Crystal record: BeMg2ZnTe4 (P-42m)

This crystal was modelled from BeZn3Te4 (P-43m; itself a constructed crystal) by replacing 66.7% of the Zn by Mg in an ordered pattern.

Method
The geometry is from r2SCAN (our DFT code, 500 eV cutoff) under symmetry constraints. Values from the hybrid HSE06 (VASP), PBEsol (VASP) and the hybrid r2SCAN0 (VASP) follow a separate relaxation.

Computing times, on virtual CPUs of a shared AMD EPYC server
Method | k-points | One run
r2SCAN (our DFT code) | 5×5×5 | 54 s on 1 CPU
PBEsol (VASP) | 5×5×5 | not given
r2SCAN+D3(BJ)-ATM (our DFT code) | 5×5×5 | 28 s on 1 CPU
r2SCAN0 (VASP) | 3×3×3 | not given
HSE06 (VASP) | 3×3×3 | not given
One run is the wall time to compute the 8-atom cell from scratch, at fixed geometry with those k-points, plus any analysis of its bands, orbitals and charges, which differs between methods. Semilocal runs correct the energies, forces and stresses of r2SCAN0 (VASP) and HSE06 (VASP) for a coarse k-mesh, and a single run's time leaves them out.

Spin-orbit coupling is left out of the properties listed below, though the crystal holds Te. r2SCAN0 is a global hybrid on r2SCAN. r2SCAN0 typically makes a semiconductor's gap 0.7 eV too wide. The HSE06 k-mesh is coarse, which can put its gap about 0.05 eV off.

Structure
Tetragonal, P-42m (No. 111), with a = 6.124 Å, c = 6.288 Å
Be 1a (0, 0, 0)
Mg 2f (0, 1/2, 1/2)
Zn 1d (1/2, 1/2, 0)
Te 4n (0.238, 0.238, 0.225)

Mg has 4 Te at 2.77 Å; Be has 4 Te at 2.50 Å; Zn has 4 Te at 2.67 Å.

Stability
At 0 K, r2SCAN finds no imaginary vibration at the zone centre. Its r2SCAN energy of mixing from BeZn3Te4 and BeMg3Te4 in the P-43m structure is +12 meV/atom.

Properties
Property | r2SCAN | HSE06 | PBEsol | r2SCAN0
Band gap (eV) | 2.36 | 2.74 | 1.84 | 3.69
Formation energy (eV/atom) | −0.744 | −0.751 | −0.557 | n/a
Volume per atom (Å³) | 29.48 | 29.41 | 28.94 | 29.12
Mean static permittivity | 8.6 | n/a | 9.3 | n/a
Bulk modulus (GPa) | n/a | 45 | 45 | n/a
Harmonic-mean hole mass (m_e) | 0.39 | 0.37 | 0.36 | n/a
Mean electronic permittivity | 6.10 | n/a | 6.91 | n/a
Shear modulus (GPa) | n/a | 20 | 18 | n/a
Debye temperature from elasticity (K) | n/a | 228 | 215 | n/a

In r2SCAN the valence edge is mainly Te p.